Relaxed structures from a DFT study of O on Sb's site in free-standing monolayer antimonene (buckled honeycomb)

They can include metastable forms and reference structures, such as a clean host or a free molecule. Learned potentials proposed many of the starting structures, and made any amorphous part.

A slab (OSb71, charge -1), relaxed in r2SCAN+rVV10:
72
Lattice="24.4254 0 0 -12.2127 21.153 0 0 0 18" pbc="T T F"
Sb 0.089 0.049 7.923
Sb 16.288 0.015 8.019
Sb 20.411 0.04 8.022
Sb 8.158 14.097 8.04
Sb 6.104 17.625 7.972
Sb 10.237 17.653 8.029
Sb 10.179 3.54 8.118
Sb 14.267 3.549 8.12
Sb 8.152 7.052 8.133
Sb 6.083 10.543 8.115
Sb 10.204 10.585 8.141
Sb 4.028 14.066 8.082
Sb 1.983 17.606 8.068
Sb -0.042 21.15 8.087
Sb 6.079 3.514 8.226
Sb 18.353 3.546 8.186
Sb 12.248 7.075 8.182
Sb 12.244 14.122 8.201
Sb -4.13 21.135 8.23
Sb -1.985 3.561 8.295
Sb 4.027 7.013 8.257
Sb 16.32 7.074 8.29
Sb 1.979 10.507 8.295
Sb 14.283 10.599 8.297
Sb -0.065 14.062 8.271
Sb -2.125 17.61 8.273
Sb -10.127 17.651 8.296
Sb -4.044 7.031 8.386
Sb -2.033 10.516 8.419
Sb -6.103 10.579 8.394
Sb -8.148 14.134 8.388
Sb -4.124 14.133 8.413
Sb 3.747 0.238 8.475
Sb 2.082 3.135 8.484
Sb 0.089 6.868 8.479
Sb -6.225 17.794 8.463
O 2.874 1.661 9.615
Sb 6.103 15.292 9.617
Sb 4.077 18.797 9.605
Sb 8.147 18.81 9.583
Sb 18.33 1.119 9.678
Sb 22.521 1.073 9.659
Sb 10.177 1.196 9.741
Sb 14.255 1.152 9.668
Sb 12.22 4.689 9.747
Sb 8.125 11.771 9.694
Sb 2.052 15.291 9.738
Sb 10.134 15.319 9.695
Sb 0.008 18.822 9.735
Sb 12.187 18.966 9.661
Sb 8.161 4.71 9.76
Sb 16.285 4.656 9.807
Sb 6.127 8.216 9.768
Sb 10.173 8.237 9.76
Sb 4.09 11.755 9.759
Sb 12.177 11.777 9.823
Sb 6.081 1.195 9.875
Sb 20.348 4.624 9.918
Sb 4.079 4.666 9.892
Sb 14.24 8.22 9.874
Sb -2.023 15.299 9.944
Sb 14.181 15.311 9.926
Sb -1.988 8.133 10.026
Sb 2.104 8.205 9.986
Sb 18.322 8.204 9.982
Sb -4.076 11.75 10.017
Sb 0.022 11.756 9.955
Sb 16.268 11.765 9.985
Sb -6.162 15.368 10.019
Sb -4.056 18.875 9.96
Sb 0.046 4.467 10.077
Sb -8.319 18.962 10.067

A slab (OSb71, charge -1, net moment 2 μB), relaxed in r2SCAN+rVV10:
72
Lattice="24.4254 0 0 -12.2127 21.153 0 0 0 18" pbc="T T F"
Sb -7.942 21.033 8.011
Sb 16.319 0.015 8.247
Sb 10.149 3.528 8.246
Sb -4.062 14.093 8.209
Sb 0.035 14.065 8.224
Sb -6.085 17.615 8.199
Sb -2.004 17.607 8.182
Sb 2.085 17.613 8.22
Sb -4.051 21.137 8.19
Sb 0.012 21.147 8.196
Sb 20.391 0.016 8.338
Sb 0.138 0.259 8.315
Sb 1.879 3.272 8.311
Sb 6.05 3.514 8.251
Sb 14.228 3.551 8.274
Sb 18.295 3.558 8.336
Sb 0.002 7.009 8.337
Sb 8.097 7.038 8.276
Sb 12.188 7.067 8.298
Sb 16.243 7.075 8.341
Sb 20.314 7.056 8.34
Sb -2.033 10.538 8.254
Sb 2.066 10.502 8.312
Sb 6.084 10.512 8.305
Sb 10.157 10.589 8.273
Sb 14.223 10.591 8.306
Sb 18.286 10.582 8.285
Sb 4.117 14.075 8.288
Sb 12.202 14.147 8.29
Sb 16.267 14.124 8.264
Sb 8.187 14.153 8.311
Sb 6.186 17.636 8.314
Sb -10.197 17.678 8.264
Sb 22.324 3.561 8.368
Sb 3.962 6.865 8.382
Sb 10.284 17.81 8.39
O 1.491 1.488 9.184
Sb 6.077 1.121 9.788
Sb 10.193 1.157 9.829
Sb 14.247 1.161 9.838
Sb -6.082 15.273 9.844
Sb -2.015 15.262 9.809
Sb -4.041 18.787 9.8
Sb 0.023 18.795 9.803
Sb -8.11 18.856 9.797
Sb 18.305 1.191 9.924
Sb 3.947 4.444 9.948
Sb 8.095 4.672 9.873
Sb 12.171 4.697 9.886
Sb 16.231 4.705 9.936
Sb -2.056 8.227 9.928
Sb 6.049 8.152 9.914
Sb 10.119 8.239 9.895
Sb 14.198 8.252 9.941
Sb 18.288 8.266 9.942
Sb -0.002 11.729 9.867
Sb 4.078 11.728 9.92
Sb -4.058 11.758 9.85
Sb 8.129 11.756 9.891
Sb 12.17 11.791 9.904
Sb 16.265 11.787 9.901
Sb 2.049 15.269 9.852
Sb 6.128 15.281 9.923
Sb 14.248 15.33 9.89
Sb 10.21 15.362 9.925
Sb 4.087 18.816 9.863
Sb 22.414 1.197 9.959
Sb -0.007 4.665 9.958
Sb 20.297 4.732 9.989
Sb 2.009 8.183 9.983
Sb 8.163 18.846 9.987
Sb 12.37 19.039 9.956

A slab (OSb71, charge -2, net moment 1 μB), relaxed in r2SCAN+rVV10:
72
Lattice="24.4254 0 0 -12.2127 21.153 0 0 0 18" pbc="T T F"
Sb 3.47 3.395 7.5
Sb 6.288 3.105 7.749
Sb 3.724 0.194 8.344
Sb 10.057 3.495 8.386
Sb 7.976 7.143 8.367
Sb 14.271 3.498 8.513
Sb 12.182 7.017 8.469
Sb 12.162 0.009 8.604
Sb 18.488 3.505 8.615
Sb 16.306 7.034 8.582
Sb 10.14 10.547 8.596
Sb -4.206 20.981 8.565
Sb -11.899 21.093 8.649
Sb 16.412 0.035 8.652
Sb -1.594 3.547 8.735
Sb -3.986 7.048 8.677
Sb -6.078 10.535 8.716
Sb 5.989 10.534 8.701
Sb 14.248 10.531 8.653
Sb -2.021 10.632 8.75
Sb 2.038 10.698 8.721
Sb 12.219 14.042 8.681
Sb 16.292 14.03 8.713
Sb -4.086 14.122 8.745
Sb 8.143 14.097 8.677
Sb -0.009 14.169 8.743
Sb 4.094 14.199 8.726
Sb 14.283 17.535 8.653
Sb -6.133 17.637 8.687
Sb -2.06 17.64 8.737
Sb 10.222 17.639 8.72
Sb 2.053 17.703 8.723
Sb 6.204 17.73 8.733
Sb 20.677 0.066 8.792
Sb 3.852 6.942 8.788
Sb 0.039 7.181 8.806
O 2.053 0.547 9.435
Sb 7.763 4.639 9.704
Sb 5.892 1.242 9.882
Sb 12.121 4.64 10.045
Sb 10.016 1.2 10.084
Sb 3.135 4.439 10.079
Sb 10.071 8.099 10.067
Sb 14.267 1.193 10.17
Sb 16.334 4.64 10.152
Sb 20.6 4.65 10.217
Sb 6.059 8.125 10.244
Sb 14.194 8.121 10.177
Sb 8.114 11.697 10.239
Sb -8.187 18.92 10.171
Sb 18.454 1.201 10.278
Sb 18.326 8.139 10.267
Sb 12.169 11.666 10.259
Sb 16.277 11.667 10.31
Sb 4.075 11.849 10.342
Sb 10.193 15.23 10.297
Sb 14.254 15.213 10.306
Sb -6.151 15.297 10.329
Sb 6.168 15.344 10.316
Sb 2.045 15.353 10.34
Sb -4.116 18.772 10.349
Sb 12.314 18.761 10.295
Sb -0.019 18.877 10.303
Sb 4.124 18.873 10.315
Sb 22.815 1.207 10.366
Sb -2.055 8.283 10.374
Sb 2.021 8.42 10.406
Sb -4.082 11.771 10.35
Sb 0.001 11.824 10.359
Sb -2.053 15.3 10.366
Sb 8.256 18.853 10.382
Sb 0.248 4.906 10.5

A slab (OSb71, charge -2, net moment 1 μB), relaxed in r2SCAN+rVV10:
72
Lattice="24.4254 0 0 -12.2127 21.153 0 0 0 18" pbc="T T F"
Sb 3.996 0.044 7.895
Sb 8.1 0.05 8.041
Sb -6.17 17.639 8.043
Sb -2.016 17.613 7.986
Sb 12.216 0.024 8.086
Sb -4.094 14.085 8.095
Sb 0.05 14.069 8.119
Sb 2.087 17.594 8.112
Sb 16.323 -0.001 8.152
Sb 10.159 3.535 8.231
Sb 14.222 3.534 8.202
Sb 18.315 3.55 8.19
Sb 20.332 7.043 8.199
Sb 16.255 7.069 8.233
Sb -2.019 10.543 8.169
Sb 18.297 10.597 8.211
Sb 16.265 14.115 8.236
Sb 20.423 -0.002 8.286
Sb -2.013 3.512 8.312
Sb 6.049 3.576 8.303
Sb 0.031 6.997 8.302
Sb 12.171 7.062 8.318
Sb 2.103 10.508 8.335
Sb 14.216 10.605 8.322
Sb 4.154 14.049 8.345
Sb 6.199 17.596 8.32
Sb 14.177 17.649 8.295
Sb 8.097 7.027 8.392
Sb 10.15 10.589 8.427
Sb 12.211 14.146 8.389
Sb 0.323 0.251 8.544
Sb 3.992 6.843 8.483
Sb 6.108 10.531 8.481
Sb 8.18 14.115 8.476
Sb 10.316 17.794 8.467
Sb 1.971 3.132 8.556
Sb 5.966 1.072 9.647
Sb -2.015 15.304 9.648
Sb -4.078 18.807 9.579
Sb -0.011 18.769 9.642
Sb -8.125 18.975 9.645
Sb 10.163 1.117 9.73
Sb 14.242 1.14 9.745
O 1.244 1.632 9.693
Sb -6.067 15.321 9.736
Sb 18.32 1.19 9.803
Sb 16.28 4.702 9.814
Sb 20.312 4.721 9.843
Sb -2.053 8.218 9.819
Sb 18.314 8.229 9.82
Sb -0.012 11.749 9.796
Sb -4.048 11.777 9.758
Sb 2 15.296 9.793
Sb 4.069 18.811 9.781
Sb 8.127 4.635 9.935
Sb 12.2 4.662 9.865
Sb 14.242 8.227 9.898
Sb 16.307 11.783 9.87
Sb 14.292 15.325 9.934
Sb 22.413 1.192 9.954
Sb -0.015 4.675 9.965
Sb 6.042 8.097 10.045
Sb 1.978 8.19 9.999
Sb 10.158 8.203 9.992
Sb 4.047 11.742 10.02
Sb 12.218 11.776 9.993
Sb 6.101 15.301 10.013
Sb 10.254 15.395 10.036
Sb 8.143 18.867 9.982
Sb 4.041 4.478 10.105
Sb 8.14 11.749 10.08
Sb 12.385 18.938 10.09

A slab (OSb71, charge +1), relaxed in HSE06:
72
Lattice="24.4802 0 0 -12.2401 21.2005 0 0 0 18" pbc="T T F"
Sb 14.216 3.536 7.88
Sb 18.311 3.54 7.916
Sb 16.266 7.092 7.932
Sb 10.096 3.562 7.983
Sb 22.371 3.577 7.983
Sb 12.156 7.081 7.985
Sb 20.356 7.088 7.962
Sb 14.238 10.624 8.022
Sb -0.11 21.14 7.97
Sb 4.008 21.17 8.022
Sb 8.119 21.193 8.031
Sb 0.117 0.289 8.064
Sb 1.887 3.257 8.091
Sb 0.025 7.053 8.056
Sb 8.107 7.127 8.1
Sb -2.019 10.573 8.082
Sb 18.338 10.63 8.054
Sb 10.186 10.692 8.078
Sb -8.146 14.134 8.149
Sb 12.278 14.257 8.106
Sb -10.066 17.823 8.136
Sb 2.08 10.562 8.206
Sb 6.076 10.584 8.233
Sb -4.054 14.09 8.193
Sb 0.028 14.101 8.194
Sb 4.105 14.13 8.24
Sb 8.181 14.216 8.214
Sb -2.03 17.625 8.215
Sb 2.063 17.638 8.152
Sb 6.168 17.672 8.174
Sb 10.324 17.853 8.198
Sb -4.363 20.974 8.246
Sb -7.4 21.068 8.164
Sb 6.138 3.48 8.297
Sb 3.998 6.89 8.257
Sb -6.004 17.476 8.294
O 1.49 1.476 8.93
Sb 16.255 4.712 9.507
Sb 10.14 1.217 9.578
Sb 14.163 1.229 9.551
Sb 18.291 1.23 9.585
Sb 22.377 1.249 9.62
Sb -0.063 4.683 9.64
Sb 12.219 4.687 9.553
Sb 20.309 4.737 9.567
Sb -2.078 8.18 9.631
Sb 14.23 8.227 9.579
Sb 18.304 8.226 9.584
Sb 8.209 4.802 9.741
Sb 10.193 8.308 9.656
Sb -4.073 11.687 9.721
Sb 16.27 11.734 9.686
Sb 12.258 11.854 9.67
Sb 14.329 15.429 9.722
Sb 0.029 18.889 9.726
Sb 4.092 18.887 9.727
Sb 12.426 19.121 9.743
Sb 3.913 4.454 9.827
Sb 1.976 8.185 9.799
Sb 6.075 8.169 9.8
Sb -0.017 11.716 9.767
Sb 8.184 11.8 9.773
Sb -2.017 15.259 9.817
Sb 2.04 15.316 9.817
Sb 6.135 15.355 9.84
Sb 10.284 15.437 9.765
Sb -7.984 18.852 9.828
Sb 8.188 18.937 9.762
Sb 4.067 11.775 9.862
Sb -6.108 15.126 9.877
Sb -4.043 18.707 9.933
Sb 6.208 1.304 10.12

A slab (OSb71, net moment 1 μB), relaxed in HSE06:
72
Lattice="24.4802 0 0 -12.2401 21.2005 0 0 0 18" pbc="T T F"
Sb -7.938 21.071 8.026
Sb -4.06 14.113 8.211
Sb -6.077 17.64 8.185
Sb -1.996 17.641 8.194
Sb -4.036 21.175 8.186
Sb 0.027 21.192 8.213
Sb 16.343 0.004 8.258
Sb 20.41 0.008 8.299
Sb 0.123 0.303 8.307
Sb 1.838 3.273 8.307
Sb 6.075 3.505 8.255
Sb 10.169 3.525 8.255
Sb 14.246 3.545 8.255
Sb 18.316 3.563 8.275
Sb 22.351 3.584 8.306
Sb 8.127 7.044 8.309
Sb -0.003 7.052 8.298
Sb 12.204 7.078 8.292
Sb 16.281 7.088 8.281
Sb 20.352 7.088 8.274
Sb 2.069 10.549 8.341
Sb -2.032 10.576 8.257
Sb 10.184 10.608 8.32
Sb 14.251 10.624 8.292
Sb 18.332 10.622 8.254
Sb 0.042 14.099 8.254
Sb 4.124 14.107 8.345
Sb -8.17 14.163 8.253
Sb 12.242 14.172 8.309
Sb 2.09 17.646 8.255
Sb -10.199 17.718 8.254
Sb 6.177 17.665 8.342
Sb 3.978 6.899 8.393
Sb 6.093 10.549 8.379
Sb 8.189 14.181 8.379
Sb 10.293 17.837 8.393
O 1.448 1.519 9.204
Sb 6.126 1.105 9.781
Sb 10.224 1.149 9.828
Sb 14.281 1.176 9.844
Sb -4.079 11.776 9.842
Sb -6.084 15.303 9.827
Sb -2.022 15.296 9.817
Sb -4.044 18.822 9.79
Sb 0.021 18.834 9.818
Sb -8.096 18.874 9.781
Sb 18.358 1.206 9.879
Sb 22.423 1.231 9.908
Sb 3.959 4.447 9.925
Sb -0.055 4.698 9.908
Sb 8.118 4.665 9.88
Sb 12.201 4.702 9.872
Sb 16.269 4.725 9.879
Sb 20.318 4.758 9.909
Sb 6.068 8.136 9.945
Sb -2.067 8.231 9.878
Sb 10.167 8.239 9.915
Sb 14.246 8.263 9.894
Sb 18.322 8.281 9.878
Sb -0.007 11.756 9.882
Sb 8.164 11.775 9.95
Sb 12.227 11.808 9.914
Sb 16.307 11.814 9.871
Sb 2.048 15.306 9.887
Sb 10.267 15.409 9.945
Sb 14.298 15.369 9.879
Sb 4.094 18.86 9.883
Sb 12.407 19.08 9.925
Sb 1.995 8.201 9.97
Sb 4.071 11.761 9.974
Sb 6.129 15.326 9.974
Sb 8.174 18.904 9.97

A slab (OSb71, charge -1), relaxed in HSE06:
72
Lattice="24.4802 0 0 -12.2401 21.2005 0 0 0 18" pbc="T T F"
Sb 4.034 0.027 7.907
Sb 8.111 0.044 8.038
Sb 12.241 0.017 8.031
Sb -4.094 14.124 8.031
Sb -6.183 17.687 8.038
Sb -2.039 17.666 7.967
Sb 18.349 3.548 8.131
Sb 14.253 3.558 8.145
Sb 20.382 7.069 8.132
Sb -2.017 10.565 8.104
Sb 18.325 10.612 8.146
Sb 0.047 14.097 8.074
Sb 2.095 17.644 8.074
Sb 4.122 21.198 8.103
Sb -2.027 3.526 8.231
Sb 10.161 3.553 8.22
Sb 16.279 7.091 8.2
Sb 16.283 14.158 8.221
Sb 8.216 21.179 8.249
Sb 6.065 3.564 8.328
Sb 0.047 7.03 8.25
Sb 12.2 7.09 8.326
Sb 2.101 10.531 8.301
Sb 14.24 10.623 8.327
Sb 4.152 14.093 8.29
Sb 6.211 17.649 8.3
Sb 14.226 17.7 8.329
Sb 8.134 7.044 8.429
Sb 10.195 10.603 8.439
Sb 12.247 14.168 8.429
Sb 0.316 0.249 8.509
Sb 1.982 3.136 8.51
Sb 3.998 6.88 8.508
Sb 6.121 10.536 8.457
Sb 8.217 14.166 8.457
Sb 10.322 17.833 8.508
O 1.224 1.649 9.628
Sb -2.035 15.324 9.594
Sb -4.084 18.847 9.573
Sb -0.008 18.834 9.593
Sb 5.995 1.063 9.661
Sb 10.198 1.113 9.686
Sb 14.275 1.151 9.673
Sb 18.36 1.2 9.743
Sb -2.06 8.234 9.744
Sb -4.06 11.795 9.674
Sb -0.023 11.781 9.738
Sb -6.065 15.345 9.687
Sb 2.02 15.323 9.729
Sb 4.067 18.863 9.737
Sb -8.123 19.011 9.661
Sb 12.234 4.665 9.828
Sb 16.309 4.7 9.752
Sb 20.371 4.728 9.754
Sb 18.364 8.26 9.753
Sb 16.357 11.806 9.828
Sb 22.451 1.21 9.88
Sb 8.16 4.629 9.943
Sb -0.023 4.686 9.881
Sb 14.29 8.239 9.89
Sb 14.351 15.353 9.944
Sb 1.964 8.223 9.979
Sb 10.197 8.222 10.011
Sb 4.051 11.782 9.963
Sb 8.163 11.777 10.047
Sb 12.258 11.792 10.012
Sb 6.103 15.336 9.962
Sb 8.142 18.922 9.978
Sb 4.023 4.471 10.093
Sb 6.07 8.148 10.053
Sb 10.26 15.404 10.053
Sb 12.421 19.015 10.093

A slab (OSb71, charge +1), relaxed in rev-vdW-DF2:
72
Lattice="24.5874 0 0 -12.2937 21.2933 0 0 0 18" pbc="T T F"
Sb 0.255 0.147 8.098
Sb 3.848 0.145 8.108
Sb 2.05 3.256 8.104
Sb 10.232 3.548 8.124
Sb 14.341 3.543 8.108
Sb 6.168 3.56 8.123
Sb 18.451 3.55 8.115
Sb 22.518 3.563 8.112
Sb -4.093 7.089 8.12
Sb 8.19 7.086 8.118
Sb 12.286 7.093 8.11
Sb 16.4 7.094 8.111
Sb 10.241 10.648 8.101
Sb -6.142 10.651 8.113
Sb 14.344 10.656 8.111
Sb -8.2 14.206 8.126
Sb 12.302 14.205 8.114
Sb 14.346 17.72 8.119
Sb 0.085 7.018 8.183
Sb 4.01 7.016 8.181
Sb -2.013 10.625 8.198
Sb 2.046 10.632 8.237
Sb 6.108 10.623 8.183
Sb -4.098 14.241 8.205
Sb 4.095 14.196 8.245
Sb 8.197 14.24 8.18
Sb 6.158 17.753 8.228
Sb -6.173 17.859 8.195
Sb 10.273 17.86 8.171
Sb -4.211 21.258 8.194
Sb -0.041 21.271 8.199
Sb 4.134 21.273 8.189
Sb 8.308 21.26 8.172
Sb -0.003 14.197 8.261
Sb 2.045 17.745 8.255
Sb -2.063 17.752 8.253
O 2.05 1.182 8.875
Sb 14.342 8.281 9.744
Sb 5.974 1.218 9.78
Sb 10.167 1.209 9.794
Sb 14.344 1.207 9.788
Sb 18.52 1.207 9.779
Sb 22.709 1.217 9.763
Sb 0.055 4.565 9.77
Sb 4.04 4.567 9.774
Sb 8.204 4.739 9.783
Sb 12.296 4.726 9.757
Sb 16.39 4.725 9.754
Sb 20.481 4.735 9.776
Sb -2.031 8.2 9.788
Sb 6.128 8.203 9.781
Sb 10.239 8.287 9.752
Sb 18.445 8.284 9.757
Sb -4.119 11.817 9.795
Sb 8.215 11.819 9.776
Sb 12.285 11.832 9.751
Sb 16.396 11.831 9.76
Sb -6.209 15.434 9.797
Sb 10.303 15.435 9.775
Sb 14.34 15.369 9.781
Sb -8.314 19.06 9.779
Sb 12.406 19.06 9.766
Sb 2.049 8.249 9.876
Sb -0.006 11.81 9.885
Sb 4.106 11.812 9.873
Sb -2.067 15.381 9.894
Sb 2.052 15.378 9.902
Sb 6.166 15.382 9.868
Sb -4.127 18.944 9.891
Sb -0.01 18.943 9.89
Sb 4.112 18.942 9.876
Sb 8.223 18.943 9.864

A slab (OSb71, net moment 1 μB), relaxed in rev-vdW-DF2:
72
Lattice="24.5874 0 0 -12.2937 21.2933 0 0 0 18" pbc="T T F"
Sb -7.965 21.16 8.047
Sb 16.414 0.004 8.177
Sb 20.512 0 8.229
Sb 10.212 3.547 8.228
Sb 14.308 3.567 8.183
Sb 18.404 3.578 8.182
Sb 22.47 3.589 8.213
Sb 0.012 7.079 8.228
Sb 12.253 7.114 8.249
Sb 16.349 7.123 8.207
Sb 20.447 7.116 8.182
Sb -2.041 10.626 8.178
Sb 18.408 10.669 8.185
Sb -8.21 14.226 8.233
Sb -4.092 14.194 8.158
Sb 0.035 14.169 8.186
Sb -2.027 17.732 8.157
Sb 2.09 17.728 8.185
Sb -6.129 17.751 8.202
Sb -4.094 21.274 8.199
Sb 0.005 21.289 8.156
Sb 0.166 0.274 8.264
Sb 1.895 3.267 8.262
Sb 6.114 3.518 8.263
Sb 8.162 7.075 8.285
Sb 2.081 10.598 8.279
Sb 6.121 10.597 8.339
Sb 10.228 10.658 8.286
Sb 14.309 10.675 8.251
Sb 4.141 14.171 8.284
Sb 8.227 14.245 8.341
Sb 12.298 14.237 8.29
Sb 6.205 17.742 8.28
Sb -10.234 17.789 8.268
Sb 3.999 6.93 8.357
Sb 10.341 17.915 8.36
O 1.514 1.491 9.204
Sb 6.125 1.123 9.849
Sb 10.273 1.162 9.834
Sb 14.343 1.184 9.799
Sb 18.442 1.216 9.825
Sb 16.353 4.743 9.828
Sb 20.423 4.771 9.844
Sb -2.076 8.264 9.825
Sb 18.412 8.309 9.829
Sb -4.098 11.829 9.802
Sb -0.013 11.812 9.842
Sb -6.114 15.366 9.838
Sb -2.034 15.364 9.795
Sb -4.062 18.908 9.827
Sb 0.021 18.923 9.794
Sb 4.107 18.948 9.842
Sb 22.544 1.236 9.862
Sb 3.977 4.48 9.94
Sb -0.042 4.701 9.86
Sb 8.169 4.695 9.904
Sb 12.271 4.725 9.857
Sb 1.996 8.245 9.948
Sb 6.092 8.178 9.945
Sb 10.215 8.28 9.914
Sb 14.316 8.296 9.874
Sb 8.197 11.829 9.946
Sb 12.28 11.856 9.917
Sb 16.387 11.853 9.861
Sb 2.05 15.378 9.851
Sb 14.362 15.421 9.91
Sb 10.306 15.479 9.949
Sb -8.154 18.978 9.852
Sb 8.2 18.992 9.95
Sb 12.451 19.16 9.944
Sb 4.081 11.82 9.952
Sb 6.147 15.398 9.953

A slab (OSb71, charge -1), relaxed in rev-vdW-DF2:
72
Lattice="24.5874 0 0 -12.2937 21.2933 0 0 0 18" pbc="T T F"
Sb 4.016 0.038 7.917
Sb 12.275 0.011 7.942
Sb -2.066 17.745 7.931
Sb 8.118 0.035 8.007
Sb 14.317 3.573 8.026
Sb 18.438 3.56 8.019
Sb 20.479 7.1 8.04
Sb -2.026 10.615 8.035
Sb -4.124 14.2 7.995
Sb 0.036 14.16 8.012
Sb 2.096 17.72 7.991
Sb -6.223 17.783 8.039
Sb 4.142 21.283 7.992
Sb -2.016 3.528 8.144
Sb 10.201 3.568 8.128
Sb 16.352 7.126 8.101
Sb 18.408 10.661 8.078
Sb 0.051 7.054 8.179
Sb 12.256 7.124 8.226
Sb 2.106 10.574 8.223
Sb 4.165 14.154 8.201
Sb 16.355 14.221 8.188
Sb 6.242 17.725 8.21
Sb 8.264 21.266 8.166
Sb 6.094 3.58 8.272
Sb 8.168 7.076 8.337
Sb 10.244 10.651 8.348
Sb 14.307 10.673 8.256
Sb 14.29 17.767 8.31
Sb 2.008 3.149 8.448
Sb 4.012 6.911 8.426
Sb 6.147 10.584 8.359
Sb 8.254 14.226 8.367
Sb 12.305 14.23 8.373
Sb 10.366 17.907 8.44
Sb 0.322 0.225 8.455
Sb 10.243 1.128 9.645
Sb 14.337 1.158 9.591
O 1.2 1.67 9.609
Sb -4.079 11.844 9.648
Sb -2.043 15.389 9.585
Sb -4.099 18.934 9.593
Sb -0.003 18.924 9.557
Sb 6.011 1.086 9.676
Sb 18.435 1.205 9.669
Sb 16.384 4.714 9.669
Sb 20.467 4.738 9.682
Sb -2.07 8.266 9.699
Sb 18.448 8.285 9.697
Sb -0.021 11.83 9.703
Sb -6.099 15.412 9.7
Sb 2.03 15.392 9.683
Sb 4.084 18.949 9.672
Sb -8.18 19.1 9.702
Sb 22.557 1.214 9.841
Sb -0.018 4.693 9.844
Sb 12.298 4.682 9.751
Sb 14.355 8.265 9.832
Sb 16.433 11.844 9.805
Sb 8.21 4.658 9.896
Sb 1.974 8.259 9.937
Sb 10.245 8.256 9.947
Sb 4.072 11.833 9.906
Sb 6.128 15.4 9.903
Sb 14.409 15.403 9.947
Sb 8.169 19.004 9.931
Sb 6.099 8.191 9.993
Sb 8.197 11.826 9.985
Sb 12.308 11.834 9.972
Sb 10.291 15.464 10.013
Sb 4.046 4.506 10.061
Sb 12.455 19.087 10.083
